Relaxed surfaces of NO7Cu16 (I-43m)

Miller indices refer to the conventional cell with roughly a = 8.5 Å. A slab's termination, or an adsorbate's site, needn't be the most stable one. Unless it was free, the lattice is the bulk crystal's, which may come from another functional.

A (110) slab (32 Cu, 2 N and 14 O atoms), relaxed in r2SCAN with the first 26 atoms held:
48
Lattice="7.343 0 0 -2.4477 6.923 0 0 0 26.131" pbc="T T F"
Cu 2.971 1.802 6.966
Cu 0.71 3.4 6.968
O 4.734 6.692 7.161
O 3.482 0.018 7.295
O -1.142 3.286 7.296
N 2.538 3.587 7.297
Cu 6.584 1.467 7.403
Cu 4.386 3.687 7.38
Cu 2.016 5.362 7.378
Cu -0.808 6.695 7.402
Cu 4.213 5.957 8.723
Cu 4.251 0.742 8.858
Cu -0.718 4.255 8.859
Cu 2.012 2.841 8.984
Cu 1.831 0.002 10.319
Cu -0.608 1.727 10.319
O 1.229 1.738 10.299
O 4.895 1.731 10.311
Cu 4.278 3.463 10.304
O 0 5.192 10.311
Cu 1.839 5.188 10.304
O 3.676 5.199 10.324
Cu 4.29 0.862 11.816
Cu 1.831 2.589 11.812
Cu -0.617 4.332 11.816
Cu 4.295 6.075 11.84
Cu 1.805 0.022 13.29
O 3.676 0.038 13.335
Cu -0.601 1.7 13.322
O 2.427 3.428 13.334
Cu 4.282 3.434 13.301
O -1.21 3.459 13.32
Cu 1.84 5.2 13.31
N 4.89 6.92 13.315
Cu -0.494 4.629 14.591
Cu 4.184 5.82 14.578
Cu 4.389 0.817 14.87
Cu 1.739 2.659 14.886
O 3.625 4.85 16.148
Cu 1.839 5.195 16.087
O 0.057 5.554 16.175
Cu 1.821 0.33 16.344
Cu 4.312 3.155 16.313
O 4.944 1.475 16.486
Cu -0.602 1.742 16.461
O 1.194 2.014 16.509
Cu -0.991 4.179 16.929
Cu 4.679 6.21 16.924

A (110) slab with H2O added as an adsorbate (32 Cu, 2 H, 2 N and 15 O atoms), relaxed in r2SCAN with the first 26 atoms held:
51
Lattice="7.343 0 0 -2.4477 6.923 0 0 0 26.131" pbc="T T F"
Cu 2.971 1.802 6.966
Cu 0.71 3.4 6.968
O 4.734 6.692 7.161
O 3.482 0.018 7.295
O -1.142 3.286 7.296
N 2.538 3.587 7.297
Cu 6.584 1.467 7.403
Cu 4.386 3.687 7.38
Cu 2.016 5.362 7.378
Cu -0.808 6.695 7.402
Cu 4.213 5.957 8.723
Cu 4.251 0.742 8.858
Cu -0.718 4.255 8.859
Cu 2.012 2.841 8.984
Cu 1.831 0.002 10.319
Cu -0.608 1.727 10.319
O 1.229 1.738 10.299
O 4.895 1.731 10.311
Cu 4.278 3.463 10.304
O 0 5.192 10.311
Cu 1.839 5.188 10.304
O 3.676 5.199 10.324
Cu 4.29 0.862 11.816
Cu 1.831 2.589 11.812
Cu -0.617 4.332 11.816
Cu 4.295 6.075 11.84
O 1.183 6.826 13.226
Cu -0.689 6.908 13.224
N 7.292 0.064 13.297
Cu 6.691 1.765 13.328
Cu 4.252 3.426 13.335
O 6.096 3.525 13.341
Cu 1.822 5.091 13.317
O 2.406 3.337 13.395
Cu 4.292 5.983 14.709
Cu 4.123 0.713 14.82
Cu -0.66 4.52 14.81
Cu 1.83 2.358 14.905
Cu -0.763 6.875 15.683
Cu 1.877 5.287 16.136
Cu 6.503 1.372 16.237
Cu 4.222 3.171 16.162
O 3.693 4.947 16.18
O 4.686 1.43 16.386
O 1.019 1.641 16.516
O 0.04 5.228 16.455
Cu 0.448 3.41 16.676
Cu 4.75 5.898 17.321
H 1.182 0.714 18.022
H -0.565 6.31 18.411
O -1.4 6.792 18.529

A (110) slab with NH3 added as an adsorbate (32 Cu, 3 H, 3 N and 14 O atoms), relaxed in r2SCAN with the first 26 atoms held:
52
Lattice="7.343 0 0 -2.4477 6.923 0 0 0 26.131" pbc="T T F"
Cu 2.971 1.802 6.966
Cu 0.71 3.4 6.968
O 4.734 6.692 7.161
O 3.482 0.018 7.295
O -1.142 3.286 7.296
N 2.538 3.587 7.297
Cu 6.584 1.467 7.403
Cu 4.386 3.687 7.38
Cu 2.016 5.362 7.378
Cu -0.808 6.695 7.402
Cu 4.213 5.957 8.723
Cu 4.251 0.742 8.858
Cu -0.718 4.255 8.859
Cu 2.012 2.841 8.984
Cu 1.831 0.002 10.319
Cu -0.608 1.727 10.319
O 1.229 1.738 10.299
O 4.895 1.731 10.311
Cu 4.278 3.463 10.304
O 0 5.192 10.311
Cu 1.839 5.188 10.304
O 3.676 5.199 10.324
Cu 4.29 0.862 11.816
Cu 1.831 2.589 11.812
Cu -0.617 4.332 11.816
Cu 4.295 6.075 11.84
O 1.188 6.845 13.244
N 7.292 0.052 13.304
Cu 6.694 1.754 13.326
Cu 4.253 3.425 13.325
O 6.095 3.513 13.332
Cu 1.823 5.108 13.316
Cu -0.686 6.911 13.27
O 2.41 3.353 13.384
Cu 4.305 5.969 14.718
Cu -0.65 4.542 14.77
Cu 4.122 0.709 14.853
Cu 1.804 2.336 14.851
Cu -0.749 6.868 15.799
Cu 1.895 5.259 16.129
Cu 4.218 3.133 16.186
O 3.71 4.915 16.172
Cu 6.48 1.342 16.252
O 4.665 1.392 16.446
O 0.054 5.215 16.427
O 0.994 1.626 16.454
Cu 0.431 3.391 16.626
Cu 4.719 5.82 17.391
H 1.112 0.672 18.332
H -0.593 6.165 18.638
N -1.49 6.645 18.681
H -1.799 6.685 19.645

A (110) slab (32 Cu, 2 N and 14 O atoms), relaxed in r2SCAN with the first 26 atoms held:
48
Lattice="7.343 0 0 -2.4477 6.923 0 0 0 26.131" pbc="T T F"
Cu 2.971 1.802 6.966
Cu 0.71 3.4 6.968
O 4.734 6.692 7.161
O 3.482 0.018 7.295
O -1.142 3.286 7.296
N 2.538 3.587 7.297
Cu 6.584 1.467 7.403
Cu 4.386 3.687 7.38
Cu 2.016 5.362 7.378
Cu -0.808 6.695 7.402
Cu 4.213 5.957 8.723
Cu 4.251 0.742 8.858
Cu -0.718 4.255 8.859
Cu 2.012 2.841 8.984
Cu 1.831 0.002 10.319
Cu -0.608 1.727 10.319
O 1.229 1.738 10.299
O 4.895 1.731 10.311
Cu 4.278 3.463 10.304
O 0 5.192 10.311
Cu 1.839 5.188 10.304
O 3.676 5.199 10.324
Cu 4.29 0.862 11.816
Cu 1.831 2.589 11.812
Cu -0.617 4.332 11.816
Cu 4.295 6.075 11.84
O 1.152 6.851 13.224
Cu 6.711 1.717 13.346
O 2.459 3.385 13.348
Cu 4.31 3.433 13.324
O -1.19 3.491 13.346
Cu 1.823 5.127 13.349
Cu -0.724 6.898 13.344
N 4.803 6.914 13.354
Cu -0.428 4.703 14.637
Cu 4.108 0.644 14.849
Cu 1.694 2.435 14.769
Cu 4.217 5.916 14.761
Cu 1.874 0.099 16.044
Cu 6.37 1.395 16.184
Cu 4.064 3.028 16.205
Cu 1.905 5.307 16.186
O 0.859 1.701 16.297
O 3.732 4.853 16.269
O 4.569 1.3 16.468
Cu 0.373 3.464 16.646
Cu 5.552 4.986 16.689
O 0.065 5.312 16.795
